Relaxed structures from a DFT study of these cases:
- interstitial Cl in PtSi (Pnma)
- Cl on Si's site in PtSi (Pnma)
- off-center Cl on Pt's site in PtSi (Pnma)

They can include metastable forms and reference structures, such as a clean host or a free molecule. Learned potentials proposed many of the starting structures, and made any amorphous part.

A periodic cell (ClPt96Si96), relaxed in PBEsol:
193
Lattice="-11.1608 10.8233 0 11.1608 10.8233 0 0 -10.8233 -11.8373" pbc="T T T"
Si -0.985 -8.14 -11.349
Si -0.981 -4.51 -11.334
Si 4.583 -4.506 -11.342
Si -6.509 -0.902 -11.327
Si -0.974 -0.902 -11.321
Si 4.571 -0.902 -11.322
Si -6.572 2.721 -11.346
Si -0.981 2.706 -11.334
Si 4.583 2.702 -11.342
Si -0.985 6.336 -11.349
Si 4.589 6.299 -11.346
Si -1.168 9.921 -10.997
Pt -2.801 -6.284 -10.705
Pt 2.774 -6.327 -10.711
Pt -2.793 -2.697 -10.702
Pt 2.773 -2.708 -10.694
Pt -8.359 0.9 -10.7
Pt -2.793 0.893 -10.702
Pt 2.773 0.904 -10.694
Pt 8.324 0.918 -10.678
Pt -2.801 4.48 -10.705
Pt 2.774 4.523 -10.711
Pt -2.836 8.101 -10.678
Pt 2.801 8.119 -10.7
Pt -0.012 -6.332 -10.039
Pt -5.587 -2.726 -10.019
Pt -0.01 -2.712 -10.009
Pt 5.555 -2.705 -10.014
Pt -5.587 0.922 -10.019
Pt -0.01 0.908 -10.009
Pt 5.555 0.902 -10.014
Pt -5.593 4.524 -10.018
Pt -0.012 4.528 -10.039
Pt 5.567 4.495 -10.018
Pt -0.007 8.064 -9.924
Pt -0.007 11.778 -9.924
Si -3.787 -4.497 -9.388
Si 1.818 -4.525 -9.386
Si -3.81 -0.902 -9.402
Si 1.814 -0.902 -9.363
Si 7.377 -0.902 -9.374
Si -9.358 2.7 -9.375
Si -3.787 2.693 -9.388
Si 1.818 2.721 -9.386
Si 7.377 2.74 -9.373
Si -3.784 6.279 -9.373
Si 1.803 6.319 -9.375
Si 1.788 9.921 -9.393
Si -1.797 -2.693 -8.374
Si 3.78 -2.711 -8.374
Si -7.387 0.9 -8.387
Si -1.797 0.889 -8.374
Si 3.78 0.907 -8.374
Si -7.382 4.489 -8.399
Si -1.806 4.492 -8.403
Si 3.779 4.53 -8.399
Si 9.355 4.527 -8.403
Si -1.812 8.085 -8.351
Si 3.774 8.119 -8.387
Si -1.812 11.757 -8.351
Pt 0.012 -4.534 -7.797
Pt -5.625 -0.902 -7.769
Pt 5.619 -0.902 -7.755
Pt -5.583 2.716 -7.754
Pt 0.012 2.73 -7.797
Pt 5.578 6.303 -7.754
Pt 0.038 -0.902 -7.741
Pt 5.597 2.699 -7.746
Pt -5.563 6.321 -7.746
Pt 0.012 6.282 -7.713
Pt 0.033 9.921 -7.716
Pt 0.012 13.561 -7.713
Pt -2.869 -0.902 -7.104
Pt 2.841 -0.902 -7.051
Pt -8.36 2.694 -7.057
Pt -2.818 2.69 -7.074
Pt 2.824 2.741 -7.081
Pt -8.337 6.278 -7.081
Pt 2.8 6.325 -7.057
Pt 8.342 6.33 -7.074
Pt -2.748 9.921 -7.063
Pt 2.786 9.921 -7.058
Pt 8.379 2.742 -7.047
Pt -2.782 6.277 -7.047
Si 1.026 -2.74 -6.422
Si -4.635 0.898 -6.436
Si 1.026 0.936 -6.422
Si 6.61 0.911 -6.429
Si -10.153 4.521 -6.425
Si -4.604 4.504 -6.416
Si 1.008 4.498 -6.425
Si 6.557 4.516 -6.416
Si -4.551 8.109 -6.429
Si 0.991 8.105 -6.416
Si 6.526 8.121 -6.436
Si 0.991 11.737 -6.416
Si -1.115 -0.902 -5.527
Si -1.021 2.916 -5.547
Si 10.14 6.104 -5.547
Si -6.447 9.921 -5.465
Si -6.583 2.708 -5.426
Si 4.643 2.738 -5.434
Si -6.518 6.281 -5.434
Si -0.986 6.341 -5.425
Si 4.578 6.311 -5.426
Si -0.975 9.921 -5.413
Si 4.566 9.921 -5.431
Si -0.986 13.502 -5.425
Pt 2.926 0.985 -4.871
Pt -8.235 8.035 -4.871
Pt -2.902 0.85 -4.772
Pt -8.386 4.518 -4.78
Pt -2.818 4.479 -4.782
Pt 2.775 4.502 -4.78
Pt 8.343 4.54 -4.782
Pt -2.758 8.107 -4.795
Pt 2.768 8.112 -4.781
Pt 8.259 8.169 -4.772
Pt -2.758 11.735 -4.795
Pt 2.768 11.731 -4.781
Pt -0.197 -3.005 -4.327
Pt -0.197 1.202 -4.327
Pt -5.598 4.488 -4.089
Pt 5.563 4.532 -4.089
Pt -0.011 4.597 -4.094
Pt -5.498 8.096 -4.096
Pt 0.004 8.133 -4.082
Pt 5.526 8.122 -4.101
Pt -5.498 11.746 -4.096
Pt 0.004 11.71 -4.082
Pt 5.526 11.721 -4.101
Pt -0.011 15.246 -4.094
Si 1.769 2.655 -3.511
Si -3.756 6.302 -3.458
Si 1.806 6.308 -3.451
Si -9.392 6.365 -3.511
Si -8.484 9.921 -3.513
Si -3.73 9.921 -3.468
Si 1.801 9.921 -3.455
Si -3.756 13.54 -3.458
Si 1.806 13.535 -3.451
Cl 0.573 -0.902 -3.398
Si -3.784 2.685 -3.439
Si 7.377 6.334 -3.439
Si 7.328 9.921 -3.428
Si -1.793 4.509 -2.46
Si 3.767 4.514 -2.465
Si -1.781 8.117 -2.458
Si 3.761 8.112 -2.453
Si -1.781 11.726 -2.458
Si 3.761 11.731 -2.453
Si -1.793 15.334 -2.46
Si 3.767 15.328 -2.465
Si -1.827 0.944 -2.418
Si -7.292 8.028 -2.439
Si 9.334 8.075 -2.418
Si -7.292 11.815 -2.439
Pt 0.011 2.683 -1.847
Pt -5.548 6.285 -1.823
Pt 0.021 6.318 -1.808
Pt 5.572 6.324 -1.83
Pt -5.487 9.921 -1.817
Pt 0.03 9.921 -1.807
Pt 5.519 9.921 -1.819
Pt 0.021 13.525 -1.808
Pt 5.572 13.519 -1.83
Pt -5.548 13.558 -1.823
Pt 0.011 17.16 -1.847
Pt 10.865 9.921 -1.231
Pt -2.794 2.744 -1.108
Pt 2.797 2.714 -1.14
Pt -2.76 6.326 -1.14
Pt 2.791 6.311 -1.128
Pt -8.258 9.921 -1.119
Pt -2.736 9.921 -1.137
Pt 2.789 9.921 -1.126
Pt 8.212 9.921 -1.135
Pt -2.76 13.516 -1.14
Pt 2.791 13.532 -1.128
Pt -2.794 17.098 -1.108
Pt 2.797 17.129 -1.14
Si 1.01 0.906 -0.451
Si -4.596 4.493 -0.494
Si 0.985 4.485 -0.515
Si -4.566 8.101 -0.502
Si 0.989 8.115 -0.484
Si 6.548 8.105 -0.497
Si -4.566 11.742 -0.502
Si 0.989 11.728 -0.484
Si 6.548 11.737 -0.497
Si -4.596 15.349 -0.494
Si 0.985 15.358 -0.515
Si 1.01 18.937 -0.451

A periodic cell (ClPt96Si95), relaxed in PBEsol:
192
Lattice="-11.1608 10.8233 0 11.1608 10.8233 0 0 -10.8233 -11.8373" pbc="T T T"
Si 4.595 -4.502 -11.351
Si 4.595 -0.909 -11.351
Si -0.996 -8.123 -11.338
Si -0.992 -4.516 -11.34
Si -6.568 -0.908 -11.338
Si -0.992 -0.896 -11.34
Si -6.567 2.706 -11.34
Si -0.996 2.712 -11.338
Si 4.594 2.706 -11.34
Si -1.05 6.283 -11.322
Si 4.592 6.32 -11.338
Si -1.05 9.952 -11.322
Pt -2.807 -6.302 -10.711
Pt 2.787 -6.33 -10.704
Pt -2.805 -2.706 -10.703
Pt 2.779 -2.706 -10.701
Pt -8.372 0.891 -10.694
Pt -2.807 0.89 -10.711
Pt 2.787 0.919 -10.704
Pt 2.789 4.521 -10.694
Pt -2.809 8.117 -10.712
Pt 2.78 8.117 -10.689
Pt 8.355 0.962 -10.635
Pt -2.806 4.45 -10.635
Pt -0.008 -6.331 -10.035
Pt -5.586 -2.706 -10.012
Pt -0.027 -2.706 -10.033
Pt 5.579 -2.706 -10.027
Pt -5.598 0.903 -10.014
Pt -0.008 0.919 -10.035
Pt 5.567 0.892 -10.019
Pt -5.593 4.52 -10.019
Pt -0.012 4.496 -9.977
Pt 5.562 4.509 -10.014
Pt -0.03 8.117 -10.015
Pt -0.012 11.739 -9.977
Si -3.79 -4.51 -9.39
Si 1.808 -4.518 -9.393
Si -3.79 -0.902 -9.39
Si 1.808 -0.893 -9.393
Si 7.382 -0.894 -9.376
Si -9.357 2.702 -9.363
Si -3.792 2.667 -9.351
Si 1.804 2.71 -9.363
Si 7.369 2.745 -9.351
Si -3.779 6.306 -9.376
Si 1.784 6.319 -9.382
Si 1.784 9.916 -9.382
Si -1.802 -2.706 -8.37
Si 3.798 -2.706 -8.39
Si -7.383 0.902 -8.373
Si -1.799 0.918 -8.394
Si 3.785 0.905 -8.377
Si -7.376 4.507 -8.377
Si -1.803 4.503 -8.352
Si 3.777 4.509 -8.373
Si 9.362 4.494 -8.394
Si -1.805 8.117 -8.385
Si 3.777 8.117 -8.382
Si -1.803 11.732 -8.352
Pt 0.009 -4.53 -7.794
Pt 0.009 -0.882 -7.794
Pt -5.583 -0.898 -7.749
Pt 5.594 -0.902 -7.742
Pt -5.577 2.705 -7.736
Pt 0.015 2.687 -7.724
Pt 5.584 2.707 -7.736
Pt -5.567 6.314 -7.742
Pt 0.009 6.307 -7.736
Pt 5.578 6.31 -7.749
Pt 0.009 9.928 -7.736
Pt 0.015 13.548 -7.724
Pt -2.801 -0.871 -7.092
Pt 2.807 -0.913 -7.061
Pt -8.357 2.705 -7.05
Pt 2.803 2.707 -7.05
Pt -8.354 6.324 -7.061
Pt 2.798 6.315 -7.057
Pt 8.359 6.282 -7.092
Pt 2.798 9.92 -7.057
Pt -2.783 2.708 -7.044
Pt 8.378 2.703 -7.044
Pt -2.779 6.319 -7.049
Pt -2.779 9.916 -7.049
Si 1.059 -2.706 -6.553
Si -4.596 0.9 -6.412
Si 0.979 0.878 -6.408
Si 6.568 0.903 -6.415
Si -10.182 4.534 -6.408
Si -4.592 4.509 -6.415
Si 0.989 4.503 -6.416
Si 6.565 4.512 -6.412
Si -4.585 8.117 -6.422
Si 0.985 8.117 -6.423
Si 6.554 8.117 -6.443
Si 0.989 11.731 -6.416
Si -1.042 -0.887 -5.462
Si 10.119 6.298 -5.462
Si -6.571 2.697 -5.408
Si -0.994 2.688 -5.408
Si 4.59 2.714 -5.408
Si -6.574 6.309 -5.414
Si -0.992 6.313 -5.422
Si 4.585 6.314 -5.426
Si -6.574 9.925 -5.414
Si -0.992 9.922 -5.422
Si 4.585 9.921 -5.426
Si -0.994 13.547 -5.408
Pt 8.27 8.117 -4.854
Pt -2.81 0.901 -4.78
Pt 2.773 0.903 -4.791
Pt -8.388 4.508 -4.791
Pt -2.805 4.503 -4.78
Pt 2.778 4.506 -4.781
Pt 8.351 4.511 -4.78
Pt -8.328 8.117 -4.758
Pt -2.8 8.117 -4.78
Pt 2.767 8.117 -4.785
Pt -2.805 11.732 -4.78
Pt 2.778 11.729 -4.781
Pt 0.083 -2.706 -4.454
Pt -0.024 0.885 -4.082
Pt -5.592 4.503 -4.093
Pt -0.018 4.513 -4.106
Pt 5.58 4.532 -4.1
Pt -5.563 8.117 -4.097
Pt -0.017 8.117 -4.103
Pt 5.535 8.117 -4.116
Pt -5.592 11.732 -4.093
Pt -0.018 11.722 -4.106
Pt 5.58 11.703 -4.1
Pt -0.024 15.35 -4.082
Si 1.761 -0.894 -3.466
Si -3.779 2.698 -3.454
Si 1.794 2.701 -3.462
Si -9.399 6.306 -3.466
Si -3.775 6.308 -3.462
Si 1.795 6.31 -3.464
Si -3.775 9.927 -3.462
Si 1.795 9.924 -3.464
Si -3.779 13.537 -3.454
Si 1.794 13.534 -3.462
Si 7.422 6.352 -3.422
Si 7.422 9.883 -3.422
Si -1.805 4.508 -2.464
Si 3.786 4.505 -2.467
Si -7.359 8.117 -2.479
Si -1.799 8.117 -2.464
Si 3.769 8.117 -2.464
Si -7.391 11.701 -2.474
Si -1.805 11.727 -2.464
Si 3.786 11.73 -2.467
Si 3.769 15.357 -2.474
Si -1.799 0.871 -2.435
Cl 9.863 8.117 -2.363
Si -1.799 15.364 -2.435
Pt 0.013 2.767 -1.824
Pt -5.549 6.309 -1.824
Pt 0.011 6.325 -1.83
Pt 5.543 6.326 -1.839
Pt -5.549 9.926 -1.824
Pt 0.011 9.91 -1.83
Pt 5.543 9.909 -1.839
Pt -5.567 13.54 -1.827
Pt 0.013 13.468 -1.824
Pt 5.594 13.518 -1.827
Pt 0.079 -0.693 -1.653
Pt 0.079 16.928 -1.653
Pt -8.326 9.881 -1.151
Pt 2.835 17.177 -1.151
Pt -2.779 2.706 -1.136
Pt 2.812 2.685 -1.142
Pt -2.771 6.314 -1.143
Pt 2.792 6.306 -1.134
Pt -2.771 9.921 -1.143
Pt 2.792 9.929 -1.134
Pt 8.232 10.059 -1.068
Pt -2.779 13.529 -1.136
Pt 2.812 13.55 -1.142
Pt -2.929 16.999 -1.068
Si -4.593 4.502 -0.501
Si 0.998 4.53 -0.497
Si -4.589 8.117 -0.498
Si 0.993 8.117 -0.5
Si 6.604 8.117 -0.541
Si -4.593 11.733 -0.501
Si 0.998 11.705 -0.497
Si 6.567 11.733 -0.492
Si -4.594 15.325 -0.492
Si 1.006 18.941 -0.485
Si 1.01 1.021 -0.437
Si 1.01 15.214 -0.437

A periodic cell (ClPt95Si96), relaxed in PBEsol:
192
Lattice="-11.1608 10.8233 0 11.1608 10.8233 0 0 -10.8233 -11.8373" pbc="T T T"
Si -0.991 -8.089 -11.351
Si -1.003 9.959 -11.351
Si -0.994 -4.483 -11.331
Si 4.575 -4.471 -11.329
Si -6.557 -0.863 -11.341
Si -0.997 -0.876 -11.329
Si 4.561 -0.86 -11.316
Si -6.566 2.743 -11.346
Si -0.988 2.721 -11.327
Si 4.597 2.755 -11.342
Si -0.95 6.323 -11.305
Si 4.606 6.355 -11.332
Pt -2.801 -6.392 -10.714
Pt 2.776 -6.385 -10.713
Pt -2.804 -2.775 -10.689
Pt 2.765 -2.765 -10.693
Pt -8.385 0.835 -10.709
Pt -2.809 0.833 -10.706
Pt 8.347 0.82 -10.716
Pt 2.772 0.857 -10.693
Pt -2.805 4.41 -10.67
Pt 2.792 4.463 -10.69
Pt -2.814 8.038 -10.7
Pt 2.787 8.06 -10.684
Pt -0.01 -6.262 -10.019
Pt -5.588 -2.631 -10.017
Pt -0.02 -2.649 -10.008
Pt 5.56 -2.634 -10.017
Pt -0.012 0.947 -10.002
Pt -5.597 0.973 -10.018
Pt 5.561 0.981 -10.01
Pt -0.001 4.545 -9.995
Pt -5.603 4.579 -10
Pt 5.574 4.584 -10.006
Pt -0.019 8.184 -10.029
Pt -0.018 11.787 -10.023
Si -3.765 -4.552 -9.361
Si 1.815 -4.553 -9.381
Si -3.771 -0.938 -9.365
Si 1.802 -0.927 -9.368
Si 7.382 -0.945 -9.384
Si -3.779 2.648 -9.357
Si -9.361 2.667 -9.384
Si 1.808 2.684 -9.363
Si 7.383 2.668 -9.378
Si -3.774 6.267 -9.374
Si 1.812 6.287 -9.362
Si 1.797 9.892 -9.378
Si -1.801 -2.749 -8.359
Si 3.785 -2.732 -8.38
Si -7.386 0.87 -8.39
Si -1.798 0.851 -8.377
Si 3.783 0.885 -8.377
Si -1.805 4.442 -8.367
Si -7.389 4.474 -8.386
Si 3.792 4.493 -8.367
Si 9.363 4.468 -8.392
Si -1.808 8.071 -8.389
Si 3.79 8.096 -8.363
Si -1.81 11.687 -8.397
Pt 0.034 -4.449 -7.766
Pt -5.579 -0.844 -7.758
Pt 0.007 6.371 -7.753
Pt -0.005 9.98 -7.756
Pt 0.019 -0.859 -7.733
Pt 5.607 -0.824 -7.743
Pt -5.571 2.768 -7.736
Pt 0.018 2.754 -7.73
Pt 5.605 2.794 -7.73
Pt -5.553 6.384 -7.742
Pt 5.599 6.42 -7.744
Pt 0.018 13.589 -7.747
Pt -2.779 -0.993 -7.067
Pt 2.822 -0.951 -7.061
Pt -8.367 2.646 -7.065
Pt 8.395 2.631 -7.066
Pt 2.808 2.652 -7.054
Pt -2.774 6.227 -7.054
Pt 8.399 6.239 -7.064
Pt -8.336 6.254 -7.063
Pt -2.778 9.846 -7.065
Pt 2.775 9.87 -7.06
Pt -2.778 2.598 -7.038
Pt 2.801 6.254 -7.047
Si 1.027 -2.682 -6.424
Si -4.605 0.917 -6.405
Si 0.978 0.916 -6.4
Si 6.573 0.95 -6.419
Si -10.175 4.549 -6.416
Si -4.586 4.538 -6.418
Si 0.979 4.543 -6.417
Si 6.574 4.586 -6.413
Si 0.966 8.146 -6.434
Si -4.584 8.156 -6.422
Si 0.969 11.751 -6.425
Si 6.658 8.172 -6.347
Si 10.243 6.314 -5.456
Si 4.569 10.061 -5.473
Si -0.971 -0.904 -5.405
Si -0.995 2.728 -5.419
Si -6.581 2.787 -5.446
Si 4.594 2.767 -5.421
Si -0.995 6.341 -5.429
Si -6.549 6.356 -5.43
Si 4.604 6.428 -5.442
Si -6.549 9.976 -5.425
Si -0.995 9.953 -5.433
Si -0.984 13.559 -5.431
Pt -2.803 0.7 -4.785
Pt 2.795 0.852 -4.795
Pt -2.811 4.409 -4.779
Pt 2.751 4.447 -4.782
Pt 8.366 4.423 -4.793
Pt -8.37 4.46 -4.795
Pt -2.806 8.039 -4.787
Pt 2.698 8.046 -4.776
Pt -8.317 8.071 -4.792
Pt -2.805 11.638 -4.79
Pt 2.738 11.67 -4.789
Pt 5.421 8.333 -4.156
Pt 0.101 -2.653 -4.135
Pt -0.001 0.991 -4.094
Pt -5.584 4.599 -4.097
Pt -0.033 4.579 -4.094
Pt 5.512 4.641 -4.101
Pt -5.575 8.199 -4.097
Pt -0.037 8.182 -4.099
Pt -5.582 11.825 -4.095
Pt -0.029 11.786 -4.095
Pt 5.512 11.889 -4.074
Pt 0.016 15.357 -4.084
Cl 8.327 7.728 -4.026
Si 1.843 -0.918 -3.463
Si -3.766 2.62 -3.469
Si 1.805 2.672 -3.457
Si -9.316 6.291 -3.466
Si -3.768 6.27 -3.456
Si 1.776 6.271 -3.453
Si -3.771 9.881 -3.454
Si 1.779 9.895 -3.451
Si 7.173 9.959 -3.471
Si -3.763 13.48 -3.46
Si 1.798 13.511 -3.459
Si 7.346 5.956 -3.24
Si -1.812 0.844 -2.486
Si -1.814 4.468 -2.463
Si 3.743 4.482 -2.462
Si -7.355 8.093 -2.461
Si -1.807 8.082 -2.46
Si 3.723 8.101 -2.455
Si -7.373 11.691 -2.472
Si -1.808 11.687 -2.464
Si 3.721 11.706 -2.46
Si 3.782 15.312 -2.47
Si -1.757 15.287 -2.449
Si 9.603 8.083 -2.238
Pt 0.032 -0.81 -1.838
Pt 0.015 2.785 -1.825
Pt -5.548 6.396 -1.819
Pt 0 6.377 -1.82
Pt 5.545 6.447 -1.804
Pt -5.551 10.012 -1.823
Pt -0.004 9.983 -1.819
Pt 5.515 10.057 -1.791
Pt -5.554 13.645 -1.83
Pt 0.02 13.568 -1.809
Pt 5.6 13.645 -1.813
Pt 0.066 17.167 -1.818
Pt -2.772 2.619 -1.153
Pt 8.36 9.831 -1.163
Pt 2.813 2.63 -1.145
Pt -2.774 6.245 -1.133
Pt 2.778 6.254 -1.13
Pt -8.34 9.85 -1.137
Pt -2.777 9.852 -1.133
Pt 2.761 9.864 -1.113
Pt -2.769 13.459 -1.14
Pt 2.803 13.488 -1.131
Pt -2.747 17.012 -1.056
Pt 2.83 17.084 -1.135
Si 0.989 0.953 -0.495
Si 0.98 4.544 -0.495
Si -4.59 4.562 -0.485
Si 0.97 8.148 -0.488
Si -4.587 8.165 -0.489
Si 6.553 8.19 -0.503
Si 0.983 11.749 -0.482
Si -4.594 11.788 -0.499
Si 6.555 11.789 -0.494
Si 1.009 15.338 -0.472
Si -4.613 15.391 -0.457
Si 1.021 18.983 -0.494

A periodic cell (ClPt95Si96), relaxed in PBEsol:
192
Lattice="-11.1608 10.8233 0 11.1608 10.8233 0 0 -10.8233 -11.8373" pbc="T T T"
Si -0.996 -8.113 -11.34
Si -0.994 -4.511 -11.331
Si 4.566 -4.511 -11.317
Si -6.561 -0.904 -11.333
Si -0.994 -0.901 -11.331
Si 4.566 -0.901 -11.317
Si -6.569 2.696 -11.339
Si -0.996 2.702 -11.34
Si 4.592 2.715 -11.339
Si -1 6.291 -11.323
Si 4.6 6.316 -11.333
Si -1 9.944 -11.323
Pt -2.802 -6.315 -10.709
Pt 2.776 -6.326 -10.708
Pt -2.799 -2.706 -10.693
Pt 2.767 -2.706 -10.697
Pt -8.378 0.892 -10.703
Pt -2.802 0.903 -10.709
Pt 2.776 0.914 -10.708
Pt 8.351 0.917 -10.685
Pt -2.81 4.495 -10.685
Pt 2.783 4.52 -10.703
Pt -2.819 8.117 -10.685
Pt 2.788 8.117 -10.683
Pt -0.01 -6.316 -10.013
Pt -5.584 -2.706 -10.014
Pt -0.015 -2.706 -10.013
Pt 5.562 -2.706 -10.014
Pt -5.591 0.898 -10.007
Pt -0.01 0.905 -10.013
Pt 5.562 0.905 -10.013
Pt -5.598 4.507 -10.013
Pt -0.012 4.497 -10.007
Pt 5.57 4.514 -10.007
Pt -0.022 8.117 -10.039
Pt -0.012 11.737 -10.007
Si -3.772 -4.509 -9.364
Si 1.809 -4.52 -9.381
Si -3.772 -0.902 -9.364
Si 1.809 -0.892 -9.381
Si 7.382 -0.895 -9.377
Si -9.364 2.697 -9.378
Si -3.784 2.69 -9.37
Si 1.797 2.714 -9.378
Si 7.376 2.722 -9.37
Si -3.778 6.306 -9.377
Si 1.798 6.316 -9.374
Si 1.798 9.918 -9.374
Si -1.791 -2.706 -8.368
Si 3.789 -2.706 -8.381
Si -7.376 0.89 -8.375
Si -1.794 0.887 -8.38
Si 3.781 0.912 -8.384
Si -7.38 4.499 -8.384
Si -1.807 4.481 -8.37
Si 3.785 4.521 -8.375
Si 9.367 4.525 -8.38
Si -1.804 8.117 -8.379
Si 3.794 8.117 -8.359
Si -1.807 11.754 -8.37
Pt 0.029 -4.506 -7.755
Pt 0.029 -0.906 -7.755
Pt -0.002 6.317 -7.754
Pt -0.002 9.918 -7.754
Pt -5.567 -0.933 -7.74
Pt 5.608 -0.899 -7.742
Pt -5.571 2.7 -7.736
Pt 0.01 2.705 -7.738
Pt 5.59 2.711 -7.736
Pt -5.553 6.311 -7.742
Pt 5.593 6.345 -7.74
Pt 0.01 13.53 -7.738
Pt -2.765 -0.934 -7.066
Pt 2.824 -0.897 -7.067
Pt -8.367 2.701 -7.066
Pt 2.794 2.71 -7.066
Pt -8.337 6.309 -7.067
Pt -2.777 6.297 -7.052
Pt 2.786 6.312 -7.056
Pt 8.395 6.346 -7.066
Pt -2.777 9.938 -7.052
Pt 2.786 9.923 -7.056
Pt -2.782 2.662 -7.043
Pt 8.379 2.75 -7.043
Si 1.051 -2.706 -6.438
Si -4.605 0.871 -6.414
Si 0.977 0.893 -6.407
Si 6.578 0.913 -6.419
Si -10.183 4.519 -6.407
Si -4.582 4.499 -6.419
Si 0.971 4.514 -6.424
Si 6.556 4.541 -6.414
Si -4.573 8.117 -6.427
Si 0.976 8.117 -6.432
Si 0.971 11.721 -6.424
Si 6.698 8.117 -6.342
Si -0.934 -0.895 -5.431
Si -6.59 2.74 -5.438
Si -1.006 2.697 -5.419
Si 4.571 2.672 -5.438
Si -6.546 6.309 -5.426
Si -0.999 6.311 -5.424
Si 4.577 6.282 -5.438
Si 10.227 6.307 -5.431
Si -6.546 9.926 -5.426
Si -0.999 9.924 -5.424
Si 4.577 9.952 -5.438
Si -1.006 13.537 -5.419
Pt -2.812 0.769 -4.788
Pt 2.791 0.9 -4.799
Pt -8.369 4.512 -4.799
Pt -2.808 4.475 -4.778
Pt 2.739 4.513 -4.789
Pt 8.349 4.643 -4.788
Pt -8.27 8.117 -4.798
Pt -2.799 8.117 -4.786
Pt 2.728 8.117 -4.778
Pt 2.739 11.722 -4.789
Pt -2.808 11.76 -4.778
Pt 0.175 -2.706 -4.166
Pt 5.485 8.117 -4.162
Pt 0.001 0.95 -4.086
Pt 5.501 4.43 -4.076
Pt -5.58 4.517 -4.093
Pt -0.035 4.515 -4.096
Pt -5.555 8.117 -4.094
Pt -0.028 8.117 -4.098
Pt -5.58 11.718 -4.093
Pt -0.035 11.72 -4.096
Pt 5.501 11.804 -4.076
Pt 0.001 15.285 -4.086
Cl 8.465 8.117 -3.957
Si 1.842 -0.901 -3.469
Si -3.776 2.65 -3.475
Si 1.797 2.699 -3.463
Si -9.319 6.313 -3.469
Si -3.77 6.305 -3.46
Si 1.777 6.31 -3.457
Si 7.183 6.253 -3.471
Si -3.77 9.93 -3.46
Si 1.777 9.925 -3.457
Si 7.183 9.982 -3.471
Si 1.797 13.536 -3.463
Si -3.776 13.585 -3.475
Si -1.814 0.871 -2.482
Si -1.811 4.499 -2.458
Si 3.734 4.507 -2.455
Si -7.346 8.117 -2.459
Si -1.802 8.117 -2.457
Si 3.742 8.117 -2.46
Si -7.377 11.716 -2.468
Si -1.811 11.736 -2.458
Si 3.734 11.728 -2.455
Si 3.784 15.342 -2.468
Si -1.814 15.364 -2.482
Si 9.635 8.117 -2.142
Pt 0.036 -0.869 -1.834
Pt 0.011 2.726 -1.817
Pt -5.551 6.313 -1.817
Pt -0.001 6.313 -1.822
Pt 5.543 6.306 -1.796
Pt -5.551 9.922 -1.817
Pt -0.001 9.922 -1.822
Pt 5.543 9.929 -1.796
Pt -5.564 13.505 -1.812
Pt 0.011 13.509 -1.817
Pt 5.597 13.553 -1.812
Pt 0.036 17.104 -1.834
Pt -2.774 2.685 -1.149
Pt 2.803 2.693 -1.141
Pt -2.774 6.31 -1.135
Pt 2.779 6.319 -1.126
Pt -8.343 9.91 -1.139
Pt -2.774 9.925 -1.135
Pt 2.779 9.916 -1.126
Pt 8.362 9.942 -1.102
Pt -2.774 13.55 -1.149
Pt 2.803 13.542 -1.141
Pt -2.799 17.116 -1.102
Pt 2.818 17.148 -1.139
Si 0.995 0.924 -0.485
Si -4.584 4.511 -0.492
Si 0.983 4.513 -0.494
Si -4.582 8.117 -0.492
Si 0.977 8.117 -0.498
Si 6.562 8.117 -0.5
Si -4.584 11.724 -0.492
Si 0.983 11.722 -0.494
Si 6.56 11.735 -0.491
Si -4.601 15.323 -0.491
Si 0.995 15.31 -0.485
Si 1.025 18.941 -0.499
